Relaxed structures from a DFT study of the asymmetric 91° grain boundary (9 -1 2)/(0 1 -5) in C11b MoSi2

They can include metastable forms and reference structures, such as a clean host or a free molecule. Learned potentials proposed many of the starting structures, and made any amorphous part.

A form of the boundary (91 Mo and 182 Si atoms), relaxed in r2SCAN:
273
Lattice="10.113 0 -0.003 -4.0595 11.2669 -0.0044 2.9982 -1.9313 32.8258" pbc="T T T"
Mo 0 0 0
Si -0.003 10.462 0.105
Si 4.02 9.618 0.222
Mo -2.04 8.821 0.35
Si 2.027 8.007 0.464
Si 6.041 7.17 0.579
Mo -0.008 6.368 0.709
Si 4.052 5.549 0.806
Si 8.076 4.712 0.928
Mo 2.023 3.905 1.062
Si 6.078 3.099 1.165
Si -0.009 2.255 1.294
Mo 4.038 1.464 1.437
Si 8.103 0.641 1.508
Si -2.055 11.084 1.632
Mo 2.005 10.261 1.72
Si 6.065 9.456 1.867
Si -0.02 8.639 1.982
Mo 4.037 7.806 2.086
Si -2.034 7.012 2.214
Si 2.009 6.171 2.338
Mo 6.064 5.358 2.447
Si 0.011 4.54 2.567
Si 4.034 3.704 2.704
Mo 8.093 2.899 2.763
Si 6.066 1.252 3.042
Si 2.021 2.09 2.951
Mo 10.128 0.442 3.179
Si -0.025 10.931 3.269
Si 4.023 10.072 3.369
Mo -2.034 9.285 3.503
Si 2.036 8.438 3.682
Si 6.014 7.663 3.782
Si 4.066 5.992 3.941
Mo 0.006 6.818 3.86
Si 8.098 5.168 4.081
Mo 2.013 4.343 4.238
Si 6.092 3.548 4.353
Si -0.039 2.718 4.469
Si 8.116 1.086 4.638
Mo 4.045 1.929 4.698
Mo 1.974 10.73 4.802
Si 2.004 0.281 4.886
Si -0.044 9.096 5.08
Si 6.088 9.845 5.13
Si -2.051 7.48 5.23
Mo 4.009 8.24 5.204
Si 1.982 6.599 5.512
Mo 6.083 5.796 5.555
Si -0.074 5.013 5.72
Mo 8.08 3.345 5.804
Si 4.051 4.26 5.753
Si 1.838 2.563 6.074
Si 6.199 1.543 6.157
Si 3.95 10.494 6.281
Mo 10.029 0.84 6.375
Si 4.124 -0.07 6.54
Mo -1.983 9.775 6.686
Si 4.136 6.496 6.904
Si 4.027 2.298 7.365
Mo 2.263 4.711 7.448
Si 6.498 4.377 7.571
Si 7.931 7.267 7.559
Si 0.242 8.891 7.69
Mo -1.09 4.974 8.044
Si 3.58 8.646 7.97
Mo 2.082 10.693 7.983
Mo 7.592 2.168 8.139
Si 0.755 6.646 8.052
Si -0.047 2.638 8.251
Si 8.653 -0.053 8.471
Si 1.066 0.12 8.635
Si 5.701 8.701 8.914
Si 2.381 2.926 9.088
Si 3.932 5.861 9.091
Mo 3.511 0.652 9.297
Mo 4.939 3.49 9.391
Mo 6.487 6.263 9.355
Mo -1.982 9.045 9.395
Si 6.01 1.148 9.819
Si 7.508 3.93 9.882
Si -1.092 6.708 9.884
Si 0.521 9.711 9.879
Si 0.009 4.366 10.279
Si 1.536 7.136 10.33
Si 3.044 10.048 10.289
Si 8.603 1.611 10.357
Mo 0.975 1.996 10.799
Mo 2.504 4.804 10.828
Mo 4.035 7.688 10.779
Mo 5.582 10.479 10.765
Si 2.021 -0.345 11.185
Si 3.5 2.429 11.241
Si 6.546 8.108 11.226
Si 5.017 5.308 11.263
Si 4.539 0.137 11.724
Si 6.03 2.927 11.739
Si 7.557 5.74 11.73
Si -1.019 8.557 11.715
Mo 1.497 9.019 12.148
Mo 7.052 0.577 12.198
Mo 8.56 3.399 12.219
Mo -0.028 6.201 12.191
Si 9.573 1.019 12.649
Si 0.962 3.819 12.648
Si 2.506 6.658 12.636
Si 4.021 9.504 12.63
Si 1.995 1.464 13.137
Si 3.502 4.284 13.139
Si 5.028 7.124 13.127
Si 6.56 9.929 13.127
Mo 4.522 1.928 13.595
Mo 6.032 4.752 13.593
Mo 7.556 7.564 13.59
Mo -1.031 10.382 13.589
Si 5.54 -0.429 14.043
Si -0.031 8.024 14.035
Si 7.046 2.392 14.056
Si 8.562 5.212 14.054
Si 8.072 0.025 14.548
Si 0.992 5.651 14.539
Si 2.508 8.474 14.534
Si 9.583 2.837 14.552
Mo 10.594 0.475 15.006
Mo 1.993 3.289 15.007
Mo 3.512 6.116 15.001
Mo 5.026 8.935 14.993
Si 7.548 9.389 15.448
Si 3.001 0.931 15.455
Si 4.513 3.754 15.456
Si 6.032 6.576 15.45
Si 8.573 7.022 15.946
Si -0.029 9.834 15.945
Si 5.539 1.383 15.957
Si 7.053 4.203 15.956
Mo 8.07 1.857 16.423
Mo 9.577 4.66 16.405
Mo 0.982 7.478 16.396
Mo 2.491 10.293 16.405
Si 9.08 -0.499 16.873
Si 0.479 2.313 16.872
Si 1.998 5.132 16.862
Si 3.513 7.952 16.862
Si 1.504 -0.053 17.37
Si 3.019 2.76 17.368
Si 4.539 5.582 17.363
Si 6.051 8.404 17.363
Mo 4.026 0.4 17.825
Mo 5.54 3.219 17.817
Mo 7.059 6.047 17.812
Mo -1.543 8.861 17.813
Si 6.544 0.862 18.284
Si 8.06 3.685 18.279
Si -0.531 6.498 18.266
Si 0.98 9.311 18.271
Si 9.083 1.312 18.783
Si 0.49 4.123 18.764
Si 2.005 6.943 18.762
Si 3.512 9.765 18.775
Mo 10.083 -1.047 19.23
Mo 1.496 1.771 19.229
Mo 3.02 4.584 19.225
Mo 4.529 7.408 19.223
Si 2.492 -0.593 19.692
Si 4.024 2.211 19.691
Si 5.55 5.051 19.679
Si 7.056 7.872 19.682
Si 5.031 -0.168 20.188
Si 6.546 2.677 20.182
Si 8.09 5.517 20.17
Si -0.521 8.317 20.169
Mo 9.079 3.134 20.628
Mo 0.492 5.937 20.599
Mo 2 8.758 20.62
Mo 7.554 0.316 20.671
Si 10.07 0.779 21.103
Si 1.495 3.595 21.088
Si 3.022 6.409 21.08
Si 4.513 9.198 21.094
Si 2.506 1.228 21.593
Si 4.034 4.027 21.555
Si 5.552 6.906 21.577
Si 7.031 9.68 21.633
Mo 5.017 1.647 22.04
Mo 6.548 4.532 21.99
Mo 8.077 7.34 22.019
Mo 3.47 -1.143 22.054
Si 6.007 -0.713 22.529
Si 7.516 2.199 22.489
Si 9.042 4.969 22.539
Si 0.449 7.725 22.461
Si 8.531 -0.376 22.939
Si 10.143 2.628 22.934
Si 1.543 5.406 22.937
Si 3.042 8.188 22.999
Mo 11.033 0.291 23.423
Mo 4.113 5.845 23.428
Mo 2.564 3.073 23.463
Mo 5.541 8.684 23.521
Si 5.12 3.474 23.728
Si 6.67 6.41 23.73
Si 3.351 0.635 23.905
Si 7.986 9.215 24.183
Si 0.399 9.389 24.347
Si 9.099 6.698 24.567
Mo 1.46 7.168 24.679
Mo 6.97 -1.357 24.835
Si 5.472 0.69 24.848
Si 8.297 2.689 24.766
Mo 10.142 4.361 24.774
Si 8.81 0.445 25.128
Si 2.553 4.959 25.247
Si 1.12 2.068 25.259
Mo 6.789 4.625 25.37
Si 5.024 7.037 25.453
Si 4.916 2.84 25.914
Mo 11.035 -0.439 26.133
Si 4.928 9.406 26.278
Mo -0.977 8.496 26.444
Si 5.101 -1.158 26.538
Si 7.213 6.772 26.744
Si 2.853 7.793 26.662
Mo 0.971 5.991 27.015
Si 9.125 4.322 27.098
Si 5.001 5.076 27.065
Si 7.069 2.736 27.306
Mo 2.969 3.54 27.263
Mo 5.042 1.096 27.614
Si 11.103 1.855 27.588
Si 2.963 -0.51 27.688
Si 9.095 0.24 27.738
Si 7.047 9.054 27.933
Mo 7.077 -1.395 28.017
Mo 5.007 7.406 28.12
Si 0.936 8.25 28.181
Si 9.091 6.618 28.35
Si 2.96 5.788 28.465
Mo 7.039 4.993 28.58
Si 0.953 4.167 28.738
Si 4.985 3.343 28.878
Si 3.038 1.673 29.036
Mo 9.046 2.518 28.958
Si 7.016 0.898 29.137
Mo 11.086 0.051 29.315
Si 5.029 -0.737 29.449
Si 9.076 -1.596 29.549
Mo -1.077 8.894 29.64
Si 2.986 8.084 29.776
Si 7.031 7.246 29.867
Si 5.018 5.632 30.115
Mo 0.959 6.437 30.056
Si 9.041 4.795 30.252
Mo 2.987 3.978 30.371
Si 7.043 3.165 30.481
Si 11.085 2.323 30.604
Mo 5.015 1.53 30.732
Si 9.071 0.697 30.836
Si 2.986 -0.12 30.951
Mo 7.046 -0.926 31.098
Si 11.107 -1.749 31.187
Si 0.949 8.694 31.311
Mo 5.013 7.871 31.381
Si 9.061 7.08 31.525
Si 2.974 6.237 31.653
Mo 7.029 5.43 31.757
Si 0.975 4.623 31.891
Si 5 3.787 32.012
Mo 9.059 2.967 32.109
Si 3.011 2.165 32.24
Si 7.025 1.328 32.355
Mo 11.091 0.515 32.468
Si 5.032 -0.282 32.597
Si 9.054 -1.126 32.714

A form of the boundary (91 Mo and 182 Si atoms), relaxed in r2SCAN:
273
Lattice="10.113 0 0.0019 -4.0595 11.2669 -0.0055 3.0017 -1.8181 32.8545" pbc="T T T"
Mo 0 0 0
Si -0.002 10.461 0.112
Si 4.017 9.616 0.231
Mo -2.038 8.817 0.342
Si 2.027 8 0.466
Si 6.041 7.169 0.581
Mo -0.006 6.363 0.706
Si 4.05 5.549 0.822
Si 8.074 4.713 0.937
Mo 2.025 3.906 1.07
Si 6.07 3.101 1.179
Si -0.009 2.261 1.299
Mo 4.038 1.469 1.442
Si 8.099 0.638 1.52
Si -2.053 11.085 1.634
Mo 2.007 10.26 1.725
Si 6.06 9.46 1.86
Si -0.016 8.637 1.979
Mo 4.036 7.801 2.102
Si -2.024 7.003 2.215
Si 2.026 6.162 2.359
Mo 6.058 5.36 2.47
Si 0.018 4.537 2.578
Si 4.034 3.715 2.744
Mo 8.088 2.901 2.775
Si 6.057 1.251 3.049
Si 2.025 2.097 2.964
Mo 10.119 0.457 3.169
Si -0.03 10.941 3.273
Si 4.014 10.06 3.4
Mo -2.041 9.283 3.456
Si 2.014 8.44 3.668
Mo 0.022 6.806 3.84
Si 6.022 7.649 3.752
Si 4.076 6.008 4.031
Si 8.089 5.17 4.099
Mo 2.024 4.349 4.27
Si 6.08 3.544 4.362
Si -0.031 2.718 4.484
Si 8.102 1.099 4.636
Mo 4.044 1.942 4.724
Mo 1.966 10.727 4.816
Si 2.014 0.254 4.876
Si -0.034 9.079 5.035
Si 6.053 9.893 5.042
Si -1.996 7.44 5.208
Mo 4.027 8.265 5.222
Mo 6.181 5.822 5.631
Si 2.043 6.604 5.593
Si -0.066 5.017 5.709
Mo 8.082 3.334 5.811
Si 4.047 4.382 5.897
Si 1.864 2.556 6.087
Si 6.176 1.551 6.181
Si 3.938 10.542 6.297
Mo 10.049 0.848 6.363
Mo -2.027 9.596 6.512
Si 4.081 -0.086 6.576
Si 5.91 8.06 6.826
Si 3.991 2.299 7.403
Mo 2.206 4.702 7.512
Si 6.445 4.365 7.588
Si -1.864 7.356 7.641
Si 0.144 8.973 7.743
Si 3.487 8.605 7.852
Mo -1.127 5.009 8.015
Si 0.762 6.702 8.049
Mo 2.075 10.744 7.998
Mo 7.604 2.189 8.145
Si -0.023 2.679 8.267
Si 1.31 0.028 8.377
Si 8.721 -0.014 8.485
Si 3.933 5.945 8.866
Si 5.679 8.815 9.032
Si 2.353 2.946 9.135
Mo 6.527 6.344 9.269
Mo 3.523 0.754 9.448
Mo 4.943 3.538 9.403
Mo -1.94 9.133 9.488
Si 6.013 1.213 9.856
Si 7.508 3.976 9.882
Si -1.068 6.765 9.933
Si 0.513 9.801 9.922
Si 0.022 4.417 10.282
Si 1.534 7.171 10.326
Si 3.041 10.111 10.297
Si 8.635 1.651 10.371
Mo 4.045 7.727 10.695
Mo 2.517 4.869 10.822
Mo 5.566 10.535 10.815
Mo 0.969 2.078 10.883
Si 2.01 -0.256 11.241
Si 5.011 5.376 11.202
Si 6.584 8.17 11.25
Si 3.509 2.499 11.289
Si 7.549 5.79 11.74
Si 4.543 0.203 11.775
Si 6.035 2.993 11.753
Si -1.005 8.63 11.753
Mo 7.061 0.635 12.221
Mo 8.558 3.463 12.234
Mo -0.025 6.254 12.204
Mo 1.515 9.064 12.163
Si 2.511 6.71 12.636
Si 4.038 9.55 12.625
Si 9.574 1.082 12.687
Si 0.98 3.88 12.663
Si 3.517 4.355 13.145
Si 5.035 7.175 13.122
Si 2.001 1.529 13.176
Si 6.567 9.986 13.151
Mo 4.535 1.999 13.634
Mo 6.037 4.818 13.6
Mo 7.558 7.613 13.61
Mo -1.025 10.441 13.63
Si 5.549 -0.371 14.067
Si 7.054 2.453 14.075
Si 8.568 5.267 14.072
Si -0.024 8.08 14.057
Si 2.519 8.531 14.547
Si 8.079 0.077 14.565
Si 9.593 2.9 14.573
Si 1.001 5.71 14.557
Mo 10.602 0.533 15.035
Mo 2.005 3.357 15.034
Mo 3.522 6.174 15.009
Mo 5.031 8.985 15.007
Si 3.013 0.995 15.486
Si 4.524 3.815 15.478
Si 6.039 6.63 15.466
Si 7.556 9.444 15.471
Si 5.551 1.444 15.982
Si 7.061 4.26 15.974
Si 8.58 7.078 15.965
Si -0.019 9.895 15.969
Mo 8.063 1.915 16.436
Mo -0.526 4.717 16.427
Mo 0.993 7.534 16.415
Mo 2.501 10.351 16.421
Si 9.074 -0.446 16.882
Si 0.475 2.371 16.886
Si 1.995 5.188 16.877
Si 3.504 8.005 16.869
Si 1.499 0.005 17.38
Si 3.016 2.819 17.385
Si 4.532 5.634 17.373
Si 6.043 8.454 17.365
Mo 4.024 0.464 17.844
Mo 5.534 3.275 17.842
Mo 7.05 6.091 17.817
Mo -1.546 8.915 17.816
Si 6.537 0.918 18.304
Si 8.054 3.739 18.294
Si -0.537 6.549 18.278
Si 0.976 9.372 18.285
Si 9.08 1.368 18.794
Si 0.487 4.182 18.779
Si 2.001 6.996 18.776
Si 3.506 9.819 18.784
Mo 10.08 -0.992 19.221
Mo 1.497 1.836 19.241
Mo 4.521 7.45 19.217
Mo 3.018 4.631 19.251
Si 2.488 -0.537 19.7
Si 4.021 2.274 19.729
Si 5.538 5.094 19.706
Si 7.054 7.92 19.675
Si 5.018 -0.101 20.225
Si 6.545 2.739 20.215
Si 8.075 5.569 20.188
Si -0.519 8.367 20.164
Mo 9.081 3.194 20.647
Mo 0.497 5.985 20.617
Mo 1.994 8.814 20.63
Mo 7.54 0.385 20.688
Si 10.06 0.818 21.098
Si 1.506 3.659 21.111
Si 3.02 6.456 21.098
Si 4.513 9.246 21.076
Si 2.472 1.278 21.601
Si 4.044 4.073 21.649
Si 5.546 6.95 21.562
Si 7.045 9.705 21.61
Mo 3.49 -1.087 22.036
Mo 6.538 4.579 22.029
Mo 8.086 7.371 21.968
Mo 5.01 1.722 22.156
Si 7.522 2.278 22.525
Si 0.42 7.797 22.48
Si 6.014 -0.662 22.554
Si 9.033 5.032 22.569
Si 8.542 -0.352 22.929
Si 10.123 2.684 22.918
Si 1.548 5.473 22.969
Si 3.042 8.236 22.995
Mo 10.996 0.316 23.362
Mo 4.112 5.911 23.448
Mo 5.532 8.694 23.403
Mo 2.528 3.105 23.582
Si 6.702 6.503 23.716
Si 3.376 0.633 23.819
Si 5.122 3.504 23.985
Si 0.334 9.462 24.366
Si 7.746 9.421 24.474
Si 9.078 6.77 24.583
Mo 1.451 7.26 24.706
Si 8.293 2.746 24.802
Mo 10.183 4.44 24.836
Mo 6.98 -1.295 24.853
Si 5.568 0.844 24.999
Si 8.911 0.475 25.108
Si 10.919 2.093 25.209
Mo 6.849 4.747 25.339
Si 2.61 5.084 25.263
Si 5.064 7.15 25.448
Si 3.145 1.389 26.025
Mo 11.082 -0.147 26.339
Si 4.974 9.535 26.275
Mo -0.994 8.601 26.488
Si 5.117 -1.094 26.554
Si 2.879 7.898 26.67
Si 7.191 6.893 26.764
Si 5.009 5.066 26.954
Mo 0.973 6.114 27.04
Si 9.121 4.432 27.142
Mo 2.874 3.626 27.22
Si 7.012 2.845 27.258
Mo 5.028 1.184 27.629
Si 11.052 2.009 27.643
Si 3.003 -0.444 27.809
Si 9.09 0.37 27.816
Mo 7.089 -1.278 28.035
Si 7.042 9.194 27.975
Mo 5.011 7.507 28.127
Si 0.953 8.35 28.215
Si 9.087 6.731 28.367
Si 2.975 5.905 28.489
Mo 7.031 5.1 28.581
Si 4.979 3.44 28.82
Si 0.966 4.279 28.752
Mo 9.033 2.643 29.011
Si 3.033 1.799 29.099
Si 7.042 1.009 29.183
Mo 11.096 0.166 29.395
Si 5.042 -0.611 29.451
Si 9.085 -1.492 29.578
Mo -1.064 8.992 29.682
Si 2.998 8.198 29.802
Si 7.031 7.352 29.887
Si 5.021 5.733 30.107
Mo 0.968 6.548 30.076
Si 9.037 4.911 30.273
Mo 2.997 4.089 30.381
Si 7.029 3.286 30.492
Si 11.079 2.446 30.636
Mo 5.019 1.648 30.749
Si 9.071 0.812 30.872
Si 2.995 -0.011 30.991
Mo 7.048 -0.811 31.126
Si 11.108 -1.636 31.217
Si 0.957 8.81 31.331
Mo 5.018 7.98 31.409
Si 9.064 7.188 31.552
Si 2.985 6.348 31.672
Mo 7.03 5.543 31.781
Si 0.981 4.736 31.914
Si 5.005 3.9 32.029
Mo 9.061 3.085 32.145
Si 3.015 2.28 32.27
Si 7.029 1.448 32.385
Mo 11.093 0.632 32.509
Si 5.039 -0.167 32.62
Si 9.057 -1.012 32.739

A form of the boundary (96 Mo and 192 Si atoms), relaxed in r2SCAN:
288
Lattice="10.113 0 0.0077 -4.0595 11.2669 -0.0029 1.8837 -2.878 34.6153" pbc="T T T"
Si -2.049 10.851 0.069
Mo 2.011 10.046 0.18
Si 6.067 9.238 0.299
Si -0.02 8.398 0.426
Mo 4.034 7.596 0.539
Si -2.019 6.783 0.651
Si 1.999 5.949 0.767
Mo 6.06 5.137 0.87
Si 0.008 4.326 0.99
Si 4.029 3.483 1.112
Mo 8.09 2.673 1.204
Si 2.031 1.867 1.349
Si 6.055 1.027 1.466
Mo 0.001 0.22 1.592
Si 0 10.678 1.714
Si 4.02 9.854 1.825
Mo -2.038 9.049 1.983
Si 2.022 8.233 2.069
Si 6.049 7.408 2.168
Mo -0.011 6.595 2.283
Si 4.039 5.782 2.384
Si 8.082 4.949 2.499
Mo 2.014 4.136 2.613
Si 6.078 3.317 2.729
Si -0.012 2.483 2.858
Mo 4.041 1.663 2.966
Si 8.102 0.859 3.103
Si 2.017 0.027 3.255
Mo 2.009 10.475 3.343
Si 6.067 9.679 3.498
Si -0.013 8.855 3.621
Mo 4.043 8.051 3.717
Si -2.004 7.245 3.847
Mo 6.06 5.602 3.994
Si 1.965 6.445 3.971
Si 4.026 3.94 4.249
Si 0.011 4.775 4.155
Mo 8.095 3.129 4.329
Si 2.021 2.343 4.492
Si 6.062 1.47 4.612
Mo -0.003 0.656 4.77
Si 4.058 -0.145 4.925
Si 3.986 10.284 5.033
Si 2.043 8.652 5.344
Mo -2.029 9.504 5.301
Si 4.054 6.197 5.393
Mo -0.065 7.053 5.441
Si 6.046 7.834 5.409
Si 8.05 5.432 5.642
Si 6.064 3.731 5.722
Mo 2.016 4.577 5.7
Mo 4.033 2.122 6.02
Si 0.022 2.949 6.028
Si 8.038 1.311 6.217
Si 2.021 0.62 6.328
Mo 6.056 -0.269 6.444
Si 5.94 10.146 6.606
Si 0.171 9.132 6.911
Mo 4.057 8.493 7.043
Mo 6.003 5.966 7.127
Si -1.998 7.602 7.119
Si 0.028 5.215 7.191
Mo 8.086 3.569 7.329
Si 2.168 2.895 7.5
Si 3.37 5.818 7.549
Mo 0.112 1.052 7.941
Si 5.426 3.468 7.942
Si 8.057 -0.457 8.127
Si -2.134 10.085 8.139
Si 4.544 1.045 8.264
Si 7.949 5.618 8.648
Si 5.876 7.759 8.731
Mo 7.022 1.64 8.862
Mo -0.125 7.218 8.851
Mo 1.574 9.991 8.906
Si 2.318 7.487 8.963
Si 9.206 2.846 9.425
Si 0.706 4.918 9.507
Si 3.958 8.996 9.717
Si 2.008 2.615 9.787
Si 3.693 5.335 9.847
Si 10.345 -0.441 9.897
Mo 2.969 0.19 10.193
Mo 4.514 2.982 10.309
Mo -2.543 8.69 10.296
Mo 6.105 5.83 10.379
Si -0.082 9.098 10.637
Si 5.491 0.614 10.665
Si 6.966 3.473 10.722
Si -1.566 6.422 10.812
Si 8.017 1.035 11.177
Si 0.995 6.783 11.193
Si 2.36 9.622 11.324
Si -0.565 3.963 11.405
Mo 0.427 1.561 11.567
Mo 1.972 4.374 11.649
Mo 3.476 7.174 11.636
Mo 4.984 9.985 11.778
Si 1.457 -0.813 12.1
Si 2.971 1.991 12.092
Si 4.544 4.829 12.142
Si 6.009 7.649 12.084
Si 3.979 -0.355 12.585
Si 5.519 2.447 12.602
Si 7.03 5.295 12.647
Si -1.573 8.136 12.646
Mo 6.504 0.107 13.114
Mo 8.033 2.906 13.1
Mo -0.552 5.755 13.109
Mo 0.938 8.557 13.097
Si 9.024 0.549 13.534
Si 0.46 3.357 13.548
Si 1.983 6.22 13.52
Si 3.463 8.986 13.558
Si 1.454 1.005 14.007
Si 2.988 3.828 14.026
Si 4.509 6.644 14.017
Si 6.012 9.449 14.036
Mo 3.97 1.463 14.476
Mo 5.498 4.276 14.512
Mo 7.022 7.105 14.509
Mo -1.585 9.932 14.49
Si 4.992 -0.89 14.948
Si 6.494 1.928 14.958
Si 8.02 4.743 14.96
Si -0.581 7.573 14.967
Si 7.534 -0.445 15.444
Si 9.044 2.369 15.443
Si 0.458 5.195 15.445
Si 1.958 8.004 15.447
Mo 10.06 0.018 15.896
Mo 1.456 2.83 15.884
Mo 2.975 5.649 15.895
Mo 4.484 8.457 15.909
Si 2.464 0.475 16.349
Si 3.979 3.288 16.352
Si 5.496 6.104 16.355
Si 7.004 8.923 16.356
Si 4.996 0.92 16.85
Si 6.515 3.736 16.858
Si 8.032 6.556 16.857
Si -0.571 9.378 16.856
Mo 6.012 -1.439 17.307
Mo 7.496 1.375 17.312
Mo -1.075 4.195 17.307
Mo 0.441 7.014 17.308
Si 8.508 -0.989 17.764
Si -0.095 1.833 17.763
Si 1.423 4.653 17.762
Si 2.941 7.469 17.77
Si 0.933 -0.534 18.264
Si 2.441 2.285 18.265
Si 3.959 5.101 18.268
Si 5.473 7.914 18.272
Mo 3.453 -0.068 18.711
Mo 4.962 2.74 18.725
Mo 6.481 5.559 18.736
Mo -2.123 8.371 18.724
Si 5.979 0.385 19.173
Si 7.479 3.194 19.175
Si -1.107 6.02 19.177
Si 0.404 8.834 19.176
Si 8.519 0.816 19.653
Si -0.083 3.646 19.66
Si 1.444 6.461 19.662
Si 2.945 9.279 19.672
Mo 9.522 -1.543 20.131
Mo 0.915 1.284 20.111
Mo 2.439 4.113 20.108
Mo 3.967 6.926 20.144
Si 1.925 -1.06 20.584
Si 3.428 1.745 20.603
Si 4.949 4.561 20.594
Si 6.483 7.384 20.613
Si 4.474 -0.597 21.062
Si 5.954 2.169 21.1
Si 7.477 5.032 21.073
Si -1.087 7.84 21.086
Mo 6.999 -0.168 21.523
Mo 8.489 2.634 21.511
Mo -0.095 5.483 21.52
Mo 1.433 8.282 21.506
Si 9.51 0.253 21.974
Si 0.908 3.094 21.973
Si 2.418 5.942 22.018
Si 3.958 8.744 22.035
Si 1.928 0.74 22.536
Si 3.394 3.559 22.478
Si 4.966 6.398 22.529
Si 6.48 9.202 22.52
Mo 2.953 -1.596 22.842
Mo 4.461 1.215 22.984
Mo 5.965 4.015 22.971
Mo 7.51 6.828 23.053
Si 8.502 4.426 23.215
Si 5.577 -1.233 23.296
Si 6.942 1.606 23.427
Si -0.079 7.354 23.443
Si 9.503 1.967 23.808
Si 0.971 4.916 23.898
Si 8.019 -0.709 23.983
Si 2.446 7.775 23.955
Mo 1.832 2.559 24.241
Mo 10.48 -0.301 24.324
Mo 3.424 5.407 24.311
Mo 4.968 8.199 24.427
Si -2.408 8.83 24.723
Si 4.244 3.054 24.773
Si 5.929 5.774 24.833
Si 3.979 -0.607 24.903
Si 7.231 3.471 25.113
Si -1.269 5.543 25.195
Mo 6.363 -1.602 25.714
Si 5.619 0.902 25.657
Mo 8.062 1.171 25.769
Mo 0.915 6.749 25.758
Si 2.061 0.63 25.889
Si -0.012 2.771 25.972
Si 3.394 7.344 26.356
Si 10.071 -1.697 26.481
Si -0.12 8.845 26.493
Si 2.511 4.921 26.679
Mo 7.825 7.337 26.679
Si 4.567 2.571 27.071
Si 5.77 5.494 27.12
Mo -0.149 4.82 27.291
Si 7.909 3.174 27.429
Si 9.935 0.787 27.502
Mo 1.934 2.423 27.493
Mo 3.88 -0.104 27.577
Si 7.766 -0.743 27.709
Si 1.998 -1.757 28.014
Mo 1.882 8.658 28.176
Si 5.916 7.769 28.292
Si -0.101 7.078 28.403
Si 7.915 5.44 28.592
Mo 3.904 6.267 28.6
Mo 5.922 3.812 28.92
Si 1.873 4.658 28.898
Si -0.113 2.956 28.978
Si 1.891 0.554 29.211
Mo 8.002 1.336 29.179
Si 3.883 2.192 29.227
Mo 9.966 -1.115 29.319
Si 5.894 -0.263 29.276
Si 3.951 -1.895 29.587
Si 3.879 8.534 29.695
Mo 7.94 7.733 29.85
Si 1.876 6.919 30.008
Si 5.916 6.046 30.128
Mo -0.158 5.26 30.291
Si 3.911 4.449 30.371
Si 7.927 3.613 30.465
Si 5.972 1.944 30.65
Mo 1.877 2.787 30.626
Si 9.941 1.144 30.773
Mo 3.894 0.338 30.903
Si 7.95 -0.466 30.999
Si 1.87 -1.29 31.122
Mo 5.928 -2.086 31.277
Si 5.92 8.362 31.365
Si -0.165 7.529 31.517
Mo 3.897 6.726 31.655
Si 7.949 5.906 31.762
Si 1.859 5.072 31.891
Mo 5.923 4.253 32.007
Si -0.145 3.44 32.121
Si 3.899 2.607 32.236
Mo 7.948 1.794 32.337
Si 1.888 0.981 32.452
Mo 9.975 -0.66 32.637
Si 5.915 0.156 32.551
Si 3.917 -1.465 32.795
Si 7.937 -2.289 32.906
Mo 7.936 8.168 33.028
Si 1.883 7.362 33.154
Si 5.906 6.522 33.271
Mo -0.153 5.716 33.416
Si 3.908 4.906 33.508
Si 7.929 4.062 33.63
Mo 1.877 3.252 33.75
Si 5.938 2.44 33.853
Si 9.956 1.606 33.969
Mo 3.904 0.793 34.081
Si 7.957 -0.009 34.194
Si 1.87 -0.849 34.321
Mo 5.926 -1.657 34.44
Si 9.987 -2.462 34.551
